Relaxed structures: In0.625Ga0.375As/Al0.6875Ga0.3125As0.6875Sb0.3125 on In0.375Al0.625As(001)

Each layer is strained to the substrate's lattice, and an alloy is one quasirandom cell.

Bulk Al0.6875Ga0.3125As0.6875Sb0.3125, strained in its (001) plane (11 Al, 11 As, 5 Ga and 5 Sb atoms), relaxed in r2SCAN+rVV10:
32
Lattice="8.235 0 0 0 8.235 0 0 0 11.6021" pbc="T T T"
Al 4.209 4.101 0.617
Ga 4.145 0.028 0.71
Al 8.131 3.986 0.7
Al 8.222 0.111 0.798
As 6.162 0.048 2.148
As 2.081 0.07 2.142
Sb 2.074 4.072 2.15
As 6.149 4.053 2.148
Al 6.175 6.182 3.428
Al 2.06 6.291 3.533
Al 6.155 2.029 3.629
Al 2.077 1.97 3.734
As 4.152 2.011 5.08
As 8.2 2.014 5.074
Sb 4.153 6.203 5.087
Sb 8.199 6.207 5.084
Ga 4.205 4.003 6.506
Al 8.123 4.007 6.524
Al 4.136 0.11 6.625
Al 8.216 0.098 6.637
As 2.074 0.065 8.012
As 6.162 0.05 8.007
Sb 2.073 4.086 7.999
As 6.153 4.067 8.008
Ga 6.104 6.197 9.337
Al 6.165 2.035 9.449
Ga 2.16 6.279 9.428
Ga 2.064 1.99 9.547
As 4.148 2.032 10.874
As 8.197 2.015 10.866
As 4.16 6.211 10.87
Sb 8.218 6.197 10.879

A superlattice of the two layers (18 Al, 40 As, 13 Ga, 17 In and 8 Sb atoms), relaxed in r2SCAN:
96
Lattice="8.235 0 0 0 8.235 0 0 0 35.4863" pbc="T T T"
In 0.022 4.021 0.724
Ga 4.108 4.03 0.7
In 4.137 0.077 0.799
In 8.214 0.092 0.772
As 2.177 4.068 2.206
As 6.069 4.072 2.158
As 2.05 0.025 2.345
As 6.185 0.028 2.365
In 2.098 6.124 3.833
In 6.141 6.106 3.795
In 2.102 2.092 3.908
In 6.136 2.117 3.87
As 8.213 2.165 5.408
As 8.213 6.054 5.36
As 4.144 2.056 5.525
As 4.145 6.169 5.47
Ga 4.148 4.125 6.848
Ga 8.19 4.121 6.842
In 8.186 8.216 6.841
Ga 4.161 8.219 6.859
As 2.052 4.122 8.116
As 2.161 8.226 8.226
As 6.165 4.121 8.293
As 6.067 8.226 8.405
In 2.094 2.099 9.731
Ga 6.131 2.094 9.736
In 2.093 6.131 9.74
Ga 6.132 6.135 9.742
As 8.135 2.064 11.132
As 8.134 6.167 11.131
As 4.209 2.172 11.266
As 4.21 6.057 11.261
In 8.198 4.118 12.725
In 4.139 8.227 12.711
In 8.204 8.231 12.7
Ga 4.169 4.12 12.757
As 2.154 4.128 14.166
As 6.091 4.129 14.262
As 2.051 8.22 14.257
As 6.176 8.22 14.292
In 2.08 2.083 15.791
In 6.157 2.051 15.819
In 2.075 6.147 15.836
In 6.163 6.182 15.866
As 0.002 2.058 17.374
As 4.117 2.051 17.415
As 0.002 6.177 17.441
As 4.117 6.19 17.472
Al 8.145 4.089 18.738
Al 0.009 0.03 18.77
Ga 4.109 0.03 18.818
Al 4.208 4.096 18.761
As 6.192 0.04 20.153
As 2.043 0.057 20.203
Sb 2.051 4.077 20.232
As 6.185 4.066 20.21
Al 6.183 6.197 21.465
Al 6.187 2.02 21.644
Al 2.055 6.293 21.597
Al 2.051 1.962 21.774
As 4.159 2.007 23.071
As 8.195 2.009 23.115
Sb 4.161 6.209 23.114
Sb 8.193 6.211 23.126
Ga 4.211 3.996 24.506
Al 8.12 4.006 24.543
Al 4.14 0.121 24.629
Al 8.214 0.099 24.661
As 2.078 0.069 26.006
As 6.16 0.057 26.007
Sb 2.076 4.087 25.998
As 6.153 4.069 26.011
Ga 6.105 6.205 27.323
Al 6.169 2.037 27.438
Ga 2.161 6.287 27.415
Ga 2.065 1.988 27.536
As 4.153 2.033 28.842
As 8.196 2.006 28.849
As 4.164 6.22 28.839
Sb 8.216 6.21 28.863
Al 4.209 4.107 30.161
Ga 4.161 0.033 30.273
Al 8.131 3.988 30.257
Al 8.213 0.116 30.398
As 2.107 0.084 31.689
Sb 2.082 4.079 31.678
As 6.142 4.055 31.679
As 6.143 0.056 31.751
Al 6.154 6.155 32.982
Al 2.086 6.298 33.048
Al 6.134 2.073 33.197
Al 2.107 1.987 33.264
As 8.225 2.035 34.522
Sb 8.221 6.199 34.548
Sb 4.135 6.119 34.635
As 4.134 2.113 34.662
